Relaxed structures: amorphous Si56B38Ge6 oxide

A learned potential made each cell by melting and quenching, and DFT then relaxed it at 0 K.

A cell of the glass, with its volume free (B14Ge2O65Si20), relaxed in r2SCAN+rVV10:
101
Lattice="11.1654 0 0 0 11.1654 0 0 0 11.1654" pbc="T T T"
Si 0.795 4.617 0.106
O 9.276 7.394 0.102
O 4.065 10.745 0.079
Si 4.946 5.049 0.23
O 8.144 4.86 0.269
O 0.516 8.416 0.283
O 5.965 6.229 0.707
O 9.721 10.035 0.807
O 5.713 1.555 0.877
O 1.89 5.471 0.908
O 10.639 4.717 1.018
Ge 9.327 5.896 1.005
O 6.353 10.175 1.094
Si 5.134 0.075 1.191
B 0.89 8.043 1.547
O 4.184 4.491 1.551
B 10.369 10.833 1.71
O 10.011 0.986 1.886
O 2.161 8.329 1.92
Si 6.064 7.114 2.05
O 7.246 8.218 2.019
B 7.119 9.578 2.042
Si 2.747 4.883 2.167
O 4.658 7.884 2.291
O 0.038 7.363 2.381
O 0.174 10.301 2.549
O 4.509 0.087 2.69
O 9.221 6.147 2.742
O 2.031 3.618 2.832
Si 3.189 7.674 2.951
O 7.659 10.336 3.037
O 1.547 0.993 3.09
B 10.013 1.556 3.15
O 2.897 6.1 3.221
B 10.412 6.634 3.237
O 6.362 6.159 3.31
O 10.796 2.636 3.486
B 0.896 11.024 3.496
Si 1.246 2.495 3.674
O 9.317 0.917 4.138
Si 4.728 0.11 4.288
Si 8.54 10.66 4.333
O 3.198 8.476 4.358
O 10.808 6.321 4.496
O 9.57 9.433 4.598
O 6.029 0.966 4.751
O 0.872 10.709 4.835
Si 6.217 6.309 4.902
B 4.478 8.578 4.875
O 5.092 9.786 4.87
O 3.46 0.675 5.081
O 1.749 2.611 5.212
O 5.127 7.455 5.281
O 5.685 4.866 5.402
O 7.6 6.765 5.601
Ge 10.902 9.701 5.713
O 7.74 10.84 5.724
B 6.615 0.42 5.88
Si 2.933 1.861 6.041
Si 11.136 6.664 6.038
O 0.477 8.204 6.135
O 4.185 2.842 6.382
Si 4.706 4.347 6.582
O 3.404 5.28 6.569
O 1.157 5.782 6.643
O 9.825 6.372 6.939
O 6.053 0.551 7.101
Si 8.314 6.924 7.052
B 2.4 5.946 7.178
O 10.262 10.387 7.191
O 2.325 1.3 7.416
O 8.39 8.475 7.513
O 5.565 4.574 7.949
O 7.478 5.997 8.084
B 6.131 5.81 8.21
Si 9.152 9.733 8.209
O 2.632 6.736 8.274
O 5.343 6.885 8.526
Si 6.497 0.119 8.604
B 2.407 0.673 8.621
O 8.055 10.842 8.662
O 3.073 10.657 8.766
O 0.17 2.803 9.018
O 5.585 10.068 9.153
B 10.684 3.98 9.345
Si 3.893 6.951 9.277
O 6.111 1.43 9.466
O 9.342 4.004 9.513
O 9.968 9.212 9.512
O 1.84 1.233 9.733
O 0.318 5.052 9.766
Si 4.102 9.965 9.814
B 1.118 2.366 9.919
O 3.748 8.397 9.974
O 3.913 5.743 10.357
B 8.502 3.838 10.591
O 5.626 3.791 10.668
Si 6.338 2.341 10.774
O 7.93 2.618 10.822
Si 10.143 8.75 11.039
O 1.328 3.078 11.088

A cell of the glass, with its volume free (B14Ge2O65Si20), relaxed in r2SCAN+rVV10:
101
Lattice="11.6452 0 0 0 11.6452 0 0 0 11.6452" pbc="T T T"
O 1.934 1.824 0.226
Si 6.757 6.269 0.201
O 4.427 9.351 0.208
B 9.864 9.611 0.178
O 7.013 0.443 0.282
O 5.773 2.397 0.573
Si 11.164 3.817 0.638
O 3.55 3.846 0.745
B 6.908 1.685 0.847
Si 5.152 3.858 0.881
Si 2.311 2.98 1.31
O 0.992 3.973 1.362
O 10.066 9.328 1.499
O 3.676 11.606 1.473
O 7.92 2.151 1.635
Si 3.925 9.992 1.572
O 9.96 3.813 1.679
O 7.077 6.238 1.801
O 2.481 9.35 1.983
O 5.49 4.245 2.417
B 10.426 10.296 2.415
Si 8.847 3.067 2.57
O 0.089 10.583 2.608
O 2.758 2.181 2.66
O 5.027 9.811 2.771
Si 3.33 0.682 2.904
Si 6.71 5.144 2.959
O 9.444 11.071 2.989
Si 1.504 10.001 3.114
O 7.993 4.225 3.288
B 8.238 10.602 3.413
O 7.122 11.379 3.436
O 9.659 2.263 3.701
O 2.282 11.325 3.668
O 4.701 0.597 3.784
Si 5.618 10.889 3.848
O 8.086 9.314 3.873
B 9.003 8.373 4.246
O 1.236 8.834 4.206
O 6.265 5.802 4.351
O 10.318 8.72 4.372
O 8.547 7.127 4.532
O 11.62 6.447 4.631
O 0.364 4.155 4.683
Si 0.045 8.03 4.929
B 9.491 1.997 5.024
B 11.267 5.227 5.134
Si 7.177 6.697 5.32
O 5.606 10.233 5.334
O 1.841 1.751 5.5
O 8.236 1.803 5.531
O 6.281 7.974 5.653
O 10.587 1.916 5.845
Ge 0.47 2.783 5.755
O 10.246 5.009 6.05
B 6.11 9.23 6.13
B 2.524 0.774 6.204
O 3.825 1.029 6.496
O 0.308 8.203 6.539
O 7.732 5.847 6.597
O 1.921 11.223 6.576
O 6.138 0.888 6.801
O 10.864 10.858 6.759
Si 7.716 1.13 6.913
O 9.814 7.365 7.013
Si 9.279 5.834 7.089
O 8.554 11.393 7.1
B 4.883 0.471 7.161
O 0.711 3.515 7.344
O 6.429 9.449 7.434
B 11.031 7.796 7.459
B 9.698 10.785 7.5
Si 0.629 11.19 7.532
O 0.491 1.032 8.093
O 7.956 2.119 8.171
O 4.693 11.219 8.187
Si 0.276 2.544 8.549
O 9.431 5.324 8.605
O 9.735 10.075 8.681
Si 5.809 10.164 8.741
O 11.247 7.899 8.806
O 0.726 10.24 8.848
O 10.378 2.717 8.926
Si 8.931 2.261 9.447
Si 11.078 9.407 9.369
O 6.946 10.94 9.576
O 5.21 9.003 9.683
O 1.256 2.725 9.814
O 8.977 0.849 10.234
Ge 9.223 5.023 10.31
O 8.425 3.455 10.433
Si 7.908 11.398 10.777
B 0.941 2.228 11.038
O 8.153 6.207 11.007
B 5.218 8.645 11
O 10.899 9.379 10.96
O 10.77 4.958 11.161
O 5.986 7.617 11.448
O 8.673 10.13 11.411
O 11.296 2.363 11.534
O 5.806 4.979 11.544

A cell of the glass, with its volume free (B14Ge2O67Si21), relaxed in r2SCAN+rVV10:
104
Lattice="11.207 0 0 0 11.207 0 0 0 11.207" pbc="T T T"
O 9.532 3.513 0.018
Si 8.685 2.12 0.106
O 4.333 10.064 0.3
O 6.827 10.85 0.525
O 5.878 3.727 0.668
B 9.143 4.643 0.697
Si 3.563 1.68 0.954
Si 4.473 4.401 1.161
Si 5.412 10.775 1.298
O 10.634 8.848 1.378
O 3.45 3.193 1.499
O 2.284 0.889 1.566
O 4.89 1.041 1.639
O 8.22 1.924 1.644
O 8.763 4.477 2.038
O 8.227 9.116 2.161
O 4.78 5.197 2.521
Si 9.746 9.405 2.613
O 5.542 9.877 2.624
O 9.997 11 2.726
Si 8.499 3.018 2.805
B 2.044 0.618 2.899
O 6.41 7.21 2.91
Ge 6.848 8.857 3.133
O 0.914 1.107 3.482
Si 5.202 6.358 3.547
O 1.681 6.515 3.474
O 9.807 2.396 3.574
O 2.942 11.083 3.631
Si 10.535 0.95 3.724
O 7.235 3.108 3.847
O 3.897 7.285 3.832
B 0.738 5.642 4.008
O 9.975 8.629 4.002
O 7.004 0.82 4.345
O 10.704 6.106 4.311
B 2.763 6.68 4.301
O 1.18 4.407 4.438
B 6.631 2.123 4.599
O 7.251 9.365 4.755
O 5.702 5.781 4.963
Si 10.471 7.531 5.07
O 10.276 0.329 5.198
Si 3.443 10.829 5.159
O 5.014 10.56 5.27
Si 6.595 10.754 5.282
O 5.741 2.403 5.625
O 2.735 6.112 5.57
O 0.638 8.108 5.663
Si 2.11 4.608 5.783
O 2.747 9.543 5.829
O 3.372 3.647 5.911
O 3.16 0.957 6.029
O 7.942 4.845 6.007
Si 6.564 5.671 6.289
O 9.507 7.243 6.322
Ge 4.212 2.265 6.499
Si 10.859 0.42 6.696
Si 1.455 9.059 6.661
O 7.158 11.043 6.749
O 0.406 1.843 6.838
O 9.783 3.709 6.86
B 8.497 4.087 6.996
O 1.106 4.435 7.036
O 7.015 7.077 6.988
O 0.614 10.385 7.06
Si 0.01 3.311 7.432
O 5.739 4.83 7.415
Si 8.488 7.506 7.545
O 9.595 0.336 7.707
O 1.802 8.143 7.943
O 8.57 9.083 7.862
Si 8.245 10.669 7.863
O 7.765 3.733 8.111
O 4.433 2.065 8.245
B 6.481 4.171 8.363
O 8.813 6.603 8.892
B 2.726 7.926 8.909
O 2.241 2.537 9.028
O 11.184 3.091 9.041
O 3.617 8.935 9.207
B 3.499 2.074 9.276
O 7.587 11.035 9.274
B 0.975 2.264 9.485
O 5.91 4.045 9.583
O 2.775 6.719 9.585
O 6.179 8.95 10.014
B 9.475 6.612 10.115
O 0.73 1.135 10.199
O 10.515 7.522 10.281
O 11.019 10.218 10.387
B 10.832 0.369 10.474
O 3.835 1.664 10.545
O 7.314 2.368 10.488
Si 4.632 8.865 10.469
Si 7.34 9.995 10.47
B 6.381 3.347 10.656
B 3.615 6.445 10.652
O 9.614 0.889 10.837
O 8.651 9.147 10.793
Si 10.235 8.941 11.012
O 3.679 5.211 11.205
O 9.112 5.832 11.204
O 4.406 7.428 11.189

A cell of the glass, with its volume free (B14Ge2O65Si20), relaxed in r2SCAN+rVV10:
101
Lattice="11.4428 0 0 0 11.4428 0 0 0 11.4428" pbc="T T T"
Si 9.918 0.433 0.211
O 6.804 6.545 0.152
O 8.877 4.084 0.617
O 9.377 1.838 0.715
B 5.789 3.366 0.819
B 11.206 8.208 0.866
O 5.329 4.6 1.151
O 0.678 9.187 1.176
B 9.527 3.069 1.27
B 0.646 10.532 1.338
O 10.912 11.22 1.285
Si 5.111 0.728 1.426
O 5.17 2.329 1.421
Si 5.973 6.033 1.455
O 1.844 11.175 1.478
O 10.104 7.952 1.669
O 4.73 7.024 1.751
O 6.04 8.973 1.942
O 6.473 0.134 2.071
B 4.926 8.263 2.288
O 3.91 0.325 2.425
O 10.261 3.219 2.415
O 8.438 9.896 2.47
B 2.591 0.028 2.571
Si 6.865 10.15 2.707
O 6.845 5.929 2.829
Si 9.497 8.789 2.967
O 4.007 8.745 3.162
O 10.791 9.496 3.625
O 8.132 3.816 3.69
O 1.793 8.413 3.716
O 1.985 0.061 3.798
Si 9.749 3.811 3.827
B 3.068 7.963 3.784
O 10.376 5.294 4.046
Si 7.113 4.989 4.129
O 8.709 7.991 4.155
O 6.429 10.061 4.258
O 3.46 6.815 4.438
O 1.483 5.476 4.457
Si 0.478 8.821 4.548
O 5.774 4.326 4.745
B 2.776 5.686 4.84
O 10.162 2.958 5.131
Si 0.053 5.862 5.059
O 11.342 7.467 5.182
O 7.838 5.754 5.361
Si 1.91 11.122 5.357
B 6.619 10.499 5.529
O 3.365 4.739 5.612
O 0.853 9.926 5.642
Ge 8.248 7.397 5.736
O 3.316 10.454 5.812
O 7.82 11.051 5.884
Si 4.902 4.583 6.095
O 1.456 0.986 6.183
B 4.405 11.13 6.221
O 4.33 1.036 6.434
O 5.593 10.494 6.426
O 6.798 8.075 6.484
B 7.942 0.777 6.591
O 11.282 5.366 6.593
Si 9.972 2.642 6.71
O 9.204 1.223 6.785
O 5.344 5.93 6.826
O 6.894 1.54 7.018
O 9.385 7.511 7.055
B 0.524 1.103 7.168
O 5.051 3.397 7.174
Si 5.358 1.839 7.408
O 11.403 2.335 7.396
O 9.172 3.781 7.517
Si 5.81 7.277 7.535
Ge 10.555 6.428 7.795
O 0.135 11.435 7.85
O 4.483 8.116 7.973
O 0.408 7.31 8.535
B 9.095 4.332 8.774
O 5.058 1.371 8.935
O 6.608 6.881 8.907
O 9.267 10.337 8.892
O 9.741 5.508 9.044
Si 10.8 10.88 9.129
O 4.081 10.362 9.27
Si 3.971 8.741 9.396
O 6.704 10.879 9.498
O 8.331 3.723 9.716
O 0.255 9.682 9.724
Si 0.833 8.179 9.834
O 2.472 8.268 9.818
Si 5.201 11.434 9.778
Si 8.08 10.207 10.012
O 10.72 0.612 10.25
Si 6.566 7.588 10.376
O 7.761 8.675 10.406
O 5.078 8.264 10.507
B 8.007 3.707 11.036
O 0.074 7.522 11.149
O 6.785 3.189 11.347
O 8.628 10.948 11.342
O 4.939 0.208 11.351

A cell of the glass, with its volume free (B12Ge3O64Si20), relaxed in r2SCAN+rVV10:
99
Lattice="11.3666 0 0 0 11.3666 0 0 0 11.3666" pbc="T T T"
Si 1.74 2.014 0.166
O 5.844 8.073 0.218
O 3.081 4.959 0.329
B 7.142 7.878 0.562
B 9.455 1.712 0.669
O 8.334 0.964 0.926
O 9.425 10.238 0.935
B 4.754 8.416 0.993
O 5.419 1.013 1.193
B 8.308 10.995 1.187
O 3.817 7.475 1.309
Si 10.468 9.039 1.26
O 4.63 9.727 1.39
Si 3.381 5.937 1.607
O 10.212 2.11 1.721
O 7.161 10.407 1.651
O 1.506 2.088 1.762
O 7.441 7.432 1.816
Si 5.626 10.925 1.876
O 9.789 7.815 2.077
O 0.285 9.582 2.223
O 4.567 5.201 2.414
O 2.002 5.995 2.436
Si 0.15 2.545 2.549
B 8.615 7.301 2.524
O 0.073 4.159 2.758
O 6.707 5.297 3.375
Si 1.23 5.043 3.478
B 5.341 5.265 3.52
O 5.364 11.067 3.46
O 8.581 6.682 3.749
Si 0.199 9.808 3.8
O 0.176 1.785 3.968
O 2.233 3.932 4.128
O 10.112 10.516 4.112
O 1.398 10.818 4.244
B 7.494 6.016 4.251
B 5.377 0.441 4.58
O 5.157 1.793 4.641
O 0.692 5.958 4.681
O 0.247 8.492 4.704
O 4.782 5.377 4.77
Si 0.927 0.792 5.019
O 7.144 6.129 5.58
Si 0.888 7.299 5.55
Si 9.8 11.025 5.626
O 8.653 0.783 5.659
O 2.174 1.574 5.695
Ge 1.904 3.306 5.715
O 2.443 7.664 5.837
O 5.705 11.25 5.806
B 5.562 2.297 5.871
O 6.866 2.646 6.046
O 11.194 0.343 6.141
Si 5.592 5.982 6.063
O 0.225 3.479 6.177
O 5.003 7.433 6.411
O 3.951 9.799 6.435
O 9.395 9.718 6.469
Si 8.076 1.841 6.744
Si 3.647 8.246 6.744
O 2.834 4.247 6.81
B 5.012 10.593 6.78
O 4.686 2.469 6.912
O 0.106 7.058 6.945
O 9.164 2.967 7.121
O 5.332 4.992 7.322
Si 10.671 3.387 7.495
Si 4.194 3.86 7.589
B 8.999 9.362 7.701
O 7.581 0.978 8.029
O 7.814 8.66 7.977
O 5.392 10.759 8.079
O 10.712 4.837 8.221
Si 0.234 6.178 8.301
O 3.282 8.101 8.312
O 11.217 2.262 8.53
O 1.815 5.899 8.605
O 9.609 9.76 8.9
Si 6.453 0.261 8.95
O 3.825 3.744 9.157
Si 2.81 6.962 9.345
O 11.074 7.076 9.541
Ge 8.091 9.19 9.676
O 5.686 1.418 9.756
O 4.165 6.189 9.855
O 7.113 10.598 10.039
Si 11.252 2.11 10.12
B 0.477 7.77 10.44
Si 4.127 4.66 10.475
O 1.861 7.671 10.476
O 9.749 2.047 10.736
O 0.798 0.881 10.755
O 0.879 3.248 10.813
O 8.139 8.055 10.986
O 3.269 1.862 11.151
Ge 4.996 2.02 11.213
O 5.321 3.767 11.196
O 11.188 8.573 11.296

A cell of the glass, with its volume free (B14Ge2O65Si20), relaxed in r2SCAN+rVV10:
101
Lattice="11.455 0 0 0 11.455 0 0 0 11.455" pbc="T T T"
O 2.73 1.846 0.145
O 4.512 3.811 0.19
B 6.109 9.404 0.203
O 5.191 1.199 0.294
O 0.122 2.078 0.418
O 10.966 5.371 0.692
O 6.672 10.536 0.731
Si 6.63 0.699 0.788
B 2.64 5.938 0.813
O 5.683 8.378 1.014
Si 5.232 6.833 1.172
O 3.635 6.651 1.44
B 0.423 4.821 1.556
O 1.716 5.276 1.586
Ge 0.025 2.118 2.157
O 6.839 1.102 2.336
O 6.032 6.197 2.418
O 0.013 3.842 2.453
O 10.047 1.232 2.636
O 1.421 1.421 2.941
O 10.585 10.35 3.107
B 9.707 11.423 3.054
B 7.178 0.264 3.348
O 8.428 11.166 3.453
B 5.968 6.405 3.754
O 6.226 11.329 4.244
O 6.083 7.673 4.268
O 0.924 8.778 4.342
Si 1.698 1.571 4.531
O 3.65 8.606 4.529
O 5.735 5.335 4.553
Ge 10.768 9.412 4.584
O 3.046 2.419 4.811
O 1.102 5.006 5.029
O 1.802 0.078 5.142
O 0.437 2.385 5.171
O 9.882 8.002 5.281
Si 2.21 8.438 5.271
Si 5.056 8.366 5.313
O 7.776 4.048 5.415
B 6.539 10.694 5.417
O 10.091 4.272 5.514
Si 0.186 3.883 5.732
B 2.191 5.557 5.665
O 10.293 10.678 5.749
B 8.964 3.583 5.848
Si 6.287 4.481 5.795
O 2.22 6.91 5.808
O 5.733 9.708 5.893
O 5.304 3.213 5.983
Si 3.693 3.156 6.103
O 7.635 11.093 6.109
O 3.179 4.717 6.157
B 1.723 10.876 6.332
O 2.227 9.595 6.439
O 9.042 2.429 6.574
O 4.762 7.392 6.567
Si 9.024 10.68 6.799
Si 9.938 8.018 6.928
O 6.32 5.353 7.167
O 0.054 8.369 7.25
O 0.631 3.952 7.299
O 1.144 0.01 7.426
O 3.327 2.189 7.357
O 8.943 9.196 7.43
Si 5.331 6.472 7.765
O 9.554 6.782 7.927
O 9.25 0.265 8.002
Si 9.225 1.865 8.069
B 3.632 1.612 8.559
O 4.137 5.768 8.639
O 10.627 2.304 8.711
O 1.87 7.069 8.721
Si 0.751 8.224 8.716
Si 0.243 3.496 8.783
O 6.089 7.506 8.768
O 3.228 0.315 8.872
Si 1.721 11.123 8.91
O 8.062 2.479 8.998
O 1.508 9.555 9.217
B 9.895 6.952 9.271
O 4.331 2.313 9.497
O 11.105 4.737 9.603
Si 3.163 6.656 9.592
O 1.471 2.906 9.651
O 10.94 7.778 9.652
B 5.39 8.238 9.68
O 4.071 7.962 10.006
O 0.961 0.389 10.131
O 9.236 6.258 10.26
O 6.023 9.279 10.305
Si 7.906 2.877 10.556
O 6.633 3.848 10.646
Si 1.315 1.793 10.837
Si 10.092 5.007 10.847
O 2.583 5.892 10.895
Si 4.206 2.289 11.121
O 9.17 3.712 11.128
B 5.614 4.525 11.23
O 7.753 1.492 11.383
O 5.676 5.887 11.372
